Relaxed structures from a DFT study of Mg on Al's site at the threading edge (a-type) dislocation in AlN (P63mc)

They can include metastable forms and reference structures, such as a clean host or a free molecule. Learned potentials proposed many of the starting structures, and made any amorphous part.

The defect in the dipole's cell (Al339MgN340, charge -1), relaxed in r2SCAN:
680
Lattice="26.4386 0 -0.0002 1.6211 26.9622 -0.0001 0 0 9.9566" pbc="T T T"
Al 20.324 21.897 0.008
Al 23.992 21.866 0.001
N 8.98 9.06 1.824
N 22.188 16.23 1.84
N 20.857 19.064 1.808
N 23.52 19.052 1.808
N 18.919 0.208 1.899
N 22.19 0.182 1.899
N 25.492 0.278 1.898
N 2.374 0.429 1.898
N 15.614 0.356 1.9
N 12.294 0.544 1.901
N 5.699 0.592 1.9
N 8.996 0.653 1.901
N 20.569 2.835 1.895
N 23.81 2.848 1.896
N 0.646 2.948 1.897
N 17.323 2.906 1.898
N 3.961 3.108 1.899
N 14.03 3.065 1.9
N 7.324 3.305 1.903
N 10.678 3.282 1.903
N 19.007 5.523 1.894
N 22.19 5.489 1.892
N 25.382 5.534 1.894
N 15.802 5.635 1.899
N 2.17 5.658 1.899
N 12.526 5.843 1.908
N 5.466 5.872 1.907
N 8.982 6.246 1.933
N 20.658 8.19 1.884
N 23.725 8.191 1.884
N 17.612 8.282 1.885
N 26.779 8.289 1.884
N 3.336 8.477 1.881
N 14.623 8.461 1.883
N 11.749 8.736 1.86
N 6.205 8.763 1.858
N 22.191 10.884 1.873
N 19.207 10.951 1.875
N 25.177 10.95 1.875
N 1.683 11.138 1.878
N 16.266 11.135 1.879
N 4.586 11.386 1.873
N 13.365 11.372 1.875
N 7.483 11.626 1.86
N 10.476 11.619 1.861
N 20.713 13.604 1.862
N 23.666 13.6 1.861
N 17.798 13.805 1.873
N 26.584 13.798 1.872
N 3.053 14.04 1.876
N 14.893 14.039 1.878
N 5.983 14.245 1.873
N 11.969 14.242 1.874
N 8.978 14.314 1.872
N 19.31 16.448 1.862
N 25.067 16.432 1.859
N 1.517 16.7 1.875
N 16.422 16.711 1.876
N 4.463 16.89 1.877
N 13.482 16.895 1.878
N 7.464 16.988 1.878
N 10.486 16.99 1.879
N 26.32 19.35 1.872
N 18.049 19.371 1.875
N 2.848 19.522 1.879
N 15.087 19.54 1.881
N 5.894 19.634 1.883
N 12.05 19.645 1.883
N 8.974 19.678 1.884
N 20.241 21.916 1.866
N 24.098 21.896 1.866
N 16.995 22.094 1.897
N 27.357 22.055 1.895
N 4.166 22.214 1.891
N 13.768 22.249 1.893
N 7.378 22.307 1.891
N 10.571 22.321 1.891
N 22.17 24.458 1.903
N 18.818 24.619 1.904
N 25.525 24.576 1.902
N 2.411 24.727 1.896
N 15.504 24.798 1.898
N 5.711 24.879 1.895
N 12.228 24.932 1.897
N 8.976 24.96 1.896
Mg 22.181 20.744 2.297
Al 22.185 17.994 2.426
Al 18.599 21.121 2.448
Al 25.744 21.095 2.443
Al 18.936 2.011 2.475
Al 22.188 1.983 2.475
Al 25.464 2.07 2.477
Al 2.331 2.22 2.477
Al 15.651 2.153 2.477
Al 5.669 2.396 2.477
Al 12.326 2.35 2.477
Al 8.998 2.468 2.477
Al 20.59 4.63 2.478
Al 23.793 4.643 2.478
Al 0.581 4.738 2.479
Al 17.382 4.702 2.479
Al 3.855 4.895 2.482
Al 14.129 4.857 2.482
Al 7.223 5.1 2.499
Al 10.789 5.072 2.505
Al 19.105 7.318 2.481
Al 22.191 7.284 2.48
Al 25.282 7.329 2.481
Al 1.909 7.449 2.484
Al 16.05 7.429 2.484
Al 4.902 7.637 2.486
Al 13.06 7.613 2.487
Al 7.718 7.94 2.495
Al 10.228 7.917 2.492
Al 20.681 9.981 2.478
Al 23.701 9.983 2.478
Al 17.684 10.079 2.48
Al 26.703 10.085 2.48
Al 3.216 10.276 2.479
Al 14.737 10.263 2.48
Al 6.114 10.538 2.476
Al 11.838 10.517 2.476
Al 8.978 10.76 2.475
Al 19.208 12.738 2.475
Al 22.189 12.666 2.472
Al 25.173 12.736 2.474
Al 1.666 12.936 2.476
Al 16.28 12.935 2.477
Al 4.576 13.175 2.477
Al 13.372 13.165 2.477
Al 7.495 13.378 2.48
Al 10.458 13.373 2.48
Al 20.7 15.377 2.465
Al 23.673 15.371 2.464
Al 17.801 15.6 2.473
Al 26.578 15.59 2.472
Al 3.041 15.836 2.476
Al 14.902 15.838 2.477
Al 5.986 16.022 2.479
Al 11.962 16.02 2.48
Al 8.975 16.086 2.48
Al 19.403 18.244 2.456
Al 24.97 18.223 2.453
Al 1.409 18.499 2.472
Al 16.524 18.512 2.474
Al 4.397 18.677 2.476
Al 13.544 18.683 2.477
Al 7.443 18.771 2.477
Al 10.505 18.772 2.477
Al 2.584 21.295 2.466
Al 15.34 21.317 2.468
Al 5.794 21.417 2.472
Al 12.15 21.43 2.473
Al 8.976 21.463 2.474
Al 23.885 23.635 2.458
Al 20.451 23.656 2.46
Al 27.221 23.836 2.467
Al 17.123 23.88 2.468
Al 4.091 23.998 2.471
Al 13.839 24.038 2.472
Al 7.358 24.096 2.473
Al 10.596 24.112 2.474
Al 22.171 26.278 2.469
Al 18.862 26.409 2.475
Al 25.479 26.362 2.474
Al 2.362 26.514 2.474
Al 15.544 26.595 2.474
Al 5.685 26.672 2.474
Al 12.248 26.733 2.474
Al 8.977 26.76 2.474
N 7.688 7.846 4.346
N 10.26 7.83 4.346
N 8.977 10.729 4.332
N 20.688 15.342 4.341
N 23.684 15.337 4.34
N 22.183 17.92 4.295
N 19.411 18.224 4.345
N 24.963 18.199 4.34
N 18.933 2.035 4.387
N 22.191 2.007 4.386
N 25.465 2.094 4.386
N 2.334 2.25 4.388
N 15.647 2.177 4.389
N 5.674 2.424 4.392
N 12.319 2.377 4.393
N 8.997 2.492 4.393
N 20.592 4.643 4.382
N 17.384 4.716 4.384
N 23.793 4.658 4.382
N 0.578 4.755 4.383
N 3.851 4.917 4.388
N 14.132 4.876 4.39
N 7.235 5.129 4.396
N 10.766 5.108 4.396
N 19.109 7.315 4.373
N 22.192 7.284 4.373
N 25.279 7.327 4.373
N 1.895 7.44 4.371
N 16.063 7.419 4.373
N 4.87 7.611 4.365
N 13.091 7.587 4.367
N 20.678 9.969 4.366
N 23.704 9.971 4.366
N 17.677 10.061 4.368
N 26.71 10.068 4.367
N 14.731 10.24 4.369
N 3.221 10.255 4.368
N 6.118 10.508 4.357
N 11.834 10.487 4.359
N 22.188 12.645 4.356
N 19.194 12.715 4.36
N 25.186 12.713 4.359
N 1.681 12.914 4.366
N 16.266 12.912 4.367
N 13.357 13.141 4.366
N 4.591 13.152 4.365
N 7.502 13.357 4.356
N 10.449 13.352 4.356
N 17.793 15.58 4.361
N 26.587 15.57 4.359
N 3.052 15.815 4.367
N 14.891 15.815 4.368
N 5.993 16.007 4.366
N 11.954 16.004 4.366
N 8.975 16.074 4.365
N 1.404 18.48 4.366
N 16.53 18.492 4.368
N 4.396 18.669 4.372
N 13.545 18.674 4.373
N 7.444 18.768 4.373
N 10.505 18.769 4.373
N 18.623 21.119 4.398
N 25.721 21.092 4.396
N 2.574 21.305 4.385
N 15.351 21.324 4.386
N 5.792 21.429 4.381
N 12.153 21.438 4.382
N 8.977 21.473 4.38
N 20.481 23.684 4.393
N 23.852 23.664 4.391
N 17.123 23.904 4.387
N 27.219 23.863 4.385
N 4.094 24.023 4.385
N 7.36 24.118 4.384
N 10.596 24.13 4.384
N 13.837 24.059 4.386
N 22.17 26.314 4.388
N 18.862 26.429 4.392
N 25.477 26.382 4.391
N 2.366 26.545 4.387
N 15.538 26.622 4.39
N 5.689 26.702 4.388
N 8.979 26.784 4.388
N 12.244 26.757 4.388
N 22.176 20.748 4.647
Al 12.539 5.848 4.943
Al 5.449 5.88 4.941
Al 8.978 6.302 4.864
Al 8.979 9.001 4.944
Al 22.187 16.22 4.942
Al 18.918 0.226 4.962
Al 22.19 0.2 4.963
Al 25.487 0.294 4.964
Al 15.618 0.37 4.964
Al 2.372 0.455 4.964
Al 5.699 0.614 4.962
Al 12.295 0.564 4.962
Al 8.996 0.671 4.961
Al 20.57 2.849 4.964
Al 17.325 2.922 4.963
Al 23.81 2.866 4.963
Al 0.642 2.968 4.963
Al 3.958 3.132 4.961
Al 14.033 3.084 4.961
Al 7.324 3.328 4.955
Al 10.678 3.307 4.955
Al 19.012 5.531 4.963
Al 22.19 5.498 4.963
Al 25.376 5.545 4.962
Al 15.813 5.642 4.959
Al 2.157 5.669 4.958
Al 20.659 8.189 4.966
Al 23.724 8.191 4.965
Al 17.616 8.276 4.967
Al 26.774 8.285 4.966
Al 14.631 8.445 4.967
Al 3.328 8.463 4.967
Al 6.209 8.727 4.958
Al 11.747 8.701 4.959
Al 19.202 10.942 4.966
Al 22.19 10.878 4.965
Al 25.181 10.942 4.966
Al 1.689 11.124 4.966
Al 16.259 11.12 4.967
Al 4.596 11.364 4.965
Al 13.355 11.35 4.966
Al 7.493 11.598 4.964
Al 10.464 11.591 4.964
Al 20.708 13.595 4.962
Al 23.67 13.591 4.962
Al 17.792 13.794 4.964
Al 26.59 13.787 4.963
Al 3.063 14.022 4.965
Al 14.882 14.02 4.966
Al 5.993 14.228 4.967
Al 11.958 14.223 4.968
Al 8.977 14.3 4.966
Al 19.326 16.448 4.955
Al 25.052 16.43 4.955
Al 1.513 16.686 4.965
Al 16.426 16.695 4.966
Al 4.463 16.877 4.969
Al 13.481 16.88 4.969
Al 7.465 16.98 4.969
Al 10.485 16.981 4.969
Al 23.441 19.04 4.977
Al 20.941 19.061 4.98
Al 18.103 19.348 4.965
Al 26.265 19.327 4.963
Al 2.821 19.514 4.97
Al 15.113 19.53 4.971
Al 5.885 19.634 4.97
Al 12.059 19.643 4.97
Al 8.975 19.678 4.969
Al 20.403 21.879 5.011
Al 23.928 21.859 5.005
Al 17.034 22.102 4.966
Al 27.316 22.067 4.965
Al 4.152 22.227 4.966
Al 7.375 22.32 4.966
Al 10.575 22.331 4.966
Al 13.782 22.258 4.966
Al 22.169 24.488 4.958
Al 18.838 24.609 4.964
Al 25.502 24.567 4.963
Al 2.401 24.746 4.964
Al 15.512 24.812 4.964
Al 5.708 24.9 4.964
Al 12.232 24.948 4.964
Al 8.977 24.977 4.964
N 11.75 8.735 6.839
N 6.205 8.764 6.836
N 8.98 9.06 6.802
N 7.483 11.626 6.838
N 10.476 11.619 6.839
N 20.714 13.606 6.839
N 23.665 13.601 6.839
N 22.188 16.227 6.802
N 25.054 16.446 6.835
N 19.325 16.464 6.837
N 20.895 19.118 6.836
N 23.487 19.104 6.83
N 26.309 19.348 6.842
N 18.062 19.37 6.845
N 18.92 0.207 6.878
N 22.189 0.18 6.877
N 15.618 0.349 6.879
N 25.488 0.27 6.877
N 2.373 0.427 6.876
N 12.296 0.543 6.879
N 5.698 0.592 6.878
N 8.996 0.652 6.88
N 20.569 2.834 6.874
N 23.81 2.847 6.874
N 0.644 2.945 6.876
N 17.324 2.905 6.876
N 3.961 3.107 6.878
N 14.031 3.063 6.879
N 7.324 3.304 6.881
N 10.678 3.281 6.881
N 19.007 5.522 6.872
N 22.19 5.489 6.871
N 25.381 5.534 6.872
N 15.802 5.635 6.878
N 2.169 5.657 6.877
N 12.526 5.842 6.886
N 5.465 5.872 6.886
N 8.982 6.246 6.912
N 20.658 8.19 6.862
N 23.725 8.191 6.862
N 17.612 8.283 6.863
N 26.779 8.289 6.863
N 3.336 8.477 6.86
N 14.623 8.461 6.861
N 22.191 10.884 6.851
N 19.208 10.952 6.853
N 25.176 10.951 6.853
N 1.682 11.14 6.857
N 16.267 11.137 6.858
N 4.585 11.386 6.852
N 13.366 11.372 6.853
N 17.802 13.81 6.852
N 26.58 13.803 6.85
N 3.052 14.041 6.855
N 14.894 14.04 6.856
N 5.982 14.246 6.851
N 11.97 14.242 6.852
N 8.978 14.314 6.85
N 1.512 16.702 6.853
N 16.427 16.713 6.855
N 4.461 16.89 6.856
N 13.484 16.895 6.857
N 7.464 16.988 6.857
N 10.486 16.99 6.857
N 2.842 19.521 6.857
N 15.093 19.54 6.859
N 5.892 19.634 6.861
N 12.052 19.645 6.862
N 8.974 19.678 6.862
N 23.979 21.844 6.898
N 20.355 21.866 6.9
N 17.013 22.092 6.873
N 27.339 22.053 6.87
N 4.162 22.213 6.869
N 13.772 22.248 6.871
N 7.377 22.307 6.869
N 10.572 22.321 6.87
N 22.17 24.467 6.877
N 18.832 24.597 6.879
N 25.509 24.551 6.877
N 2.407 24.723 6.874
N 15.508 24.794 6.876
N 5.71 24.878 6.874
N 12.23 24.931 6.875
N 8.976 24.959 6.874
Al 22.201 20.65 7.292
Al 20.703 15.375 7.443
Al 23.671 15.369 7.443
Al 17.81 15.608 7.45
Al 26.57 15.597 7.449
Al 22.186 17.96 7.421
Al 24.964 18.233 7.435
Al 19.411 18.256 7.437
Al 18.61 21.112 7.423
Al 25.738 21.083 7.422
Al 2.578 21.294 7.443
Al 15.347 21.317 7.444
Al 5.793 21.417 7.45
Al 23.857 23.634 7.445
Al 20.477 23.655 7.444
Al 27.216 23.832 7.447
Al 17.128 23.877 7.447
Al 4.09 23.997 7.45
Al 25.474 26.35 7.45
Al 18.867 26.399 7.45
Al 18.935 2.01 7.454
Al 22.189 1.982 7.454
Al 15.652 2.15 7.455
Al 25.462 2.065 7.455
Al 2.33 2.219 7.455
Al 12.327 2.349 7.455
Al 5.669 2.395 7.455
Al 8.998 2.467 7.455
Al 20.59 4.629 7.456
Al 23.793 4.642 7.456
Al 0.58 4.737 7.458
Al 17.382 4.701 7.457
Al 3.855 4.895 7.46
Al 14.13 4.856 7.46
Al 7.223 5.1 7.477
Al 10.789 5.072 7.483
Al 19.105 7.318 7.459
Al 22.191 7.283 7.458
Al 25.282 7.329 7.459
Al 1.909 7.449 7.462
Al 16.05 7.429 7.462
Al 4.902 7.637 7.464
Al 13.06 7.613 7.465
Al 7.718 7.94 7.473
Al 10.228 7.918 7.47
Al 20.681 9.981 7.456
Al 23.701 9.983 7.456
Al 17.684 10.079 7.458
Al 26.703 10.085 7.458
Al 3.215 10.277 7.458
Al 14.738 10.264 7.458
Al 6.113 10.538 7.455
Al 11.838 10.517 7.454
Al 8.978 10.76 7.453
Al 19.209 12.739 7.453
Al 22.189 12.665 7.45
Al 25.172 12.736 7.453
Al 1.663 12.939 7.454
Al 16.283 12.938 7.455
Al 4.575 13.175 7.455
Al 13.373 13.166 7.455
Al 7.495 13.378 7.458
Al 10.459 13.373 7.458
Al 3.038 15.837 7.454
Al 14.905 15.839 7.455
Al 5.984 16.022 7.457
Al 11.964 16.02 7.458
Al 8.975 16.086 7.458
Al 1.402 18.499 7.451
Al 16.532 18.513 7.453
Al 4.394 18.677 7.454
Al 13.548 18.683 7.455
Al 7.443 18.771 7.455
Al 10.506 18.773 7.456
Al 12.152 21.43 7.451
Al 8.976 21.463 7.452
Al 13.84 24.037 7.451
Al 7.358 24.096 7.451
Al 10.596 24.111 7.452
Al 22.171 26.282 7.45
Al 2.361 26.512 7.452
Al 15.545 26.593 7.452
Al 5.684 26.671 7.452
Al 12.248 26.732 7.452
Al 8.977 26.759 7.452
N 1.895 7.44 9.35
N 4.87 7.611 9.344
N 13.09 7.587 9.345
N 7.688 7.846 9.324
N 10.26 7.83 9.324
N 20.678 9.968 9.344
N 23.704 9.971 9.344
N 17.677 10.061 9.346
N 26.71 10.068 9.345
N 14.731 10.24 9.347
N 3.221 10.255 9.346
N 6.118 10.508 9.335
N 11.834 10.487 9.337
N 8.977 10.729 9.311
N 22.188 12.644 9.334
N 19.193 12.713 9.338
N 25.187 12.712 9.337
N 1.681 12.914 9.343
N 16.265 12.912 9.344
N 13.357 13.141 9.344
N 4.591 13.152 9.343
N 7.502 13.357 9.334
N 10.449 13.351 9.334
N 20.688 15.338 9.32
N 23.684 15.332 9.319
N 17.792 15.578 9.336
N 26.587 15.569 9.335
N 3.052 15.815 9.345
N 14.89 15.815 9.346
N 5.993 16.007 9.344
N 11.954 16.004 9.344
N 8.975 16.074 9.343
N 22.185 17.89 9.266
N 19.397 18.214 9.309
N 24.976 18.192 9.305
N 1.405 18.48 9.344
N 16.528 18.493 9.346
N 4.396 18.669 9.35
N 18.933 2.035 9.365
N 22.191 2.007 9.364
N 25.466 2.094 9.364
N 2.334 2.25 9.366
N 15.647 2.178 9.367
N 5.674 2.424 9.37
N 12.319 2.378 9.371
N 8.997 2.492 9.371
N 20.592 4.643 9.36
N 17.384 4.716 9.362
N 23.793 4.658 9.36
N 0.578 4.755 9.361
N 3.851 4.917 9.366
N 14.132 4.876 9.367
N 7.235 5.129 9.374
N 10.766 5.108 9.374
N 19.109 7.315 9.351
N 22.192 7.283 9.351
N 25.279 7.327 9.351
N 16.063 7.418 9.351
N 13.544 18.674 9.351
N 7.444 18.768 9.351
N 10.505 18.769 9.351
N 22.203 20.716 9.385
N 18.598 21.114 9.356
N 25.746 21.087 9.355
N 2.578 21.306 9.361
N 15.346 21.325 9.362
N 5.793 21.429 9.359
N 12.152 21.438 9.36
N 8.977 21.473 9.358
N 20.473 23.699 9.364
N 23.857 23.676 9.364
N 17.122 23.905 9.366
N 27.22 23.863 9.364
N 4.094 24.024 9.363
N 7.36 24.118 9.362
N 10.595 24.13 9.362
N 13.836 24.059 9.364
N 22.17 26.313 9.37
N 18.86 26.432 9.366
N 25.478 26.384 9.365
N 2.367 26.546 9.365
N 15.537 26.623 9.367
N 5.69 26.702 9.366
N 8.979 26.784 9.366
N 12.244 26.757 9.367
Al 8.979 6.302 9.842
Al 18.917 0.226 9.941
Al 22.19 0.199 9.941
Al 25.488 0.296 9.941
Al 15.617 0.372 9.941
Al 2.372 0.455 9.942
Al 5.699 0.615 9.94
Al 12.295 0.564 9.94
Al 8.996 0.671 9.939
Al 20.57 2.849 9.942
Al 17.324 2.922 9.941
Al 23.81 2.866 9.941
Al 0.643 2.968 9.941
Al 3.958 3.132 9.939
Al 14.032 3.084 9.939
Al 7.324 3.328 9.933
Al 10.678 3.307 9.933
Al 19.012 5.53 9.941
Al 22.19 5.498 9.942
Al 25.377 5.545 9.94
Al 15.813 5.642 9.937
Al 2.157 5.669 9.936
Al 12.539 5.848 9.921
Al 5.449 5.88 9.919
Al 20.659 8.188 9.944
Al 23.724 8.191 9.944
Al 17.616 8.276 9.945
Al 26.775 8.284 9.944
Al 14.631 8.445 9.945
Al 3.328 8.463 9.945
Al 6.209 8.727 9.936
Al 11.747 8.701 9.937
Al 8.979 9.001 9.923
Al 19.201 10.941 9.945
Al 22.19 10.877 9.944
Al 25.182 10.941 9.944
Al 1.69 11.124 9.944
Al 16.259 11.119 9.944
Al 13.355 11.35 9.944
Al 4.596 11.364 9.943
Al 7.493 11.598 9.942
Al 10.464 11.591 9.942
Al 20.707 13.591 9.942
Al 23.671 13.587 9.942
Al 17.791 13.793 9.941
Al 26.591 13.786 9.941
Al 3.063 14.022 9.944
Al 14.882 14.02 9.944
Al 5.993 14.228 9.945
Al 11.958 14.223 9.946
Al 8.977 14.3 9.945
Al 22.187 16.206 9.94
Al 19.324 16.444 9.937
Al 25.054 16.427 9.937
Al 1.513 16.685 9.943
Al 16.426 16.694 9.943
Al 4.463 16.877 9.947
Al 13.481 16.88 9.947
Al 7.465 16.98 9.947
Al 10.485 16.981 9.947
Al 20.934 19.028 9.944
Al 23.448 19.014 9.944
Al 26.267 19.323 9.949
Al 2.823 19.514 9.948
Al 15.111 19.53 9.949
Al 5.886 19.634 9.948
Al 12.059 19.643 9.948
Al 8.975 19.678 9.947
Al 17.023 22.102 9.947
Al 27.326 22.066 9.946
Al 4.154 22.227 9.944
Al 7.375 22.32 9.944
Al 10.575 22.331 9.944
Al 13.779 22.258 9.944
Al 22.169 24.482 9.943
Al 18.832 24.618 9.947
Al 25.506 24.573 9.946
Al 2.403 24.747 9.943
Al 15.51 24.814 9.943
Al 5.709 24.9 9.943
Al 12.231 24.948 9.942
Al 8.977 24.977 9.942
Al 18.101 19.344 9.952
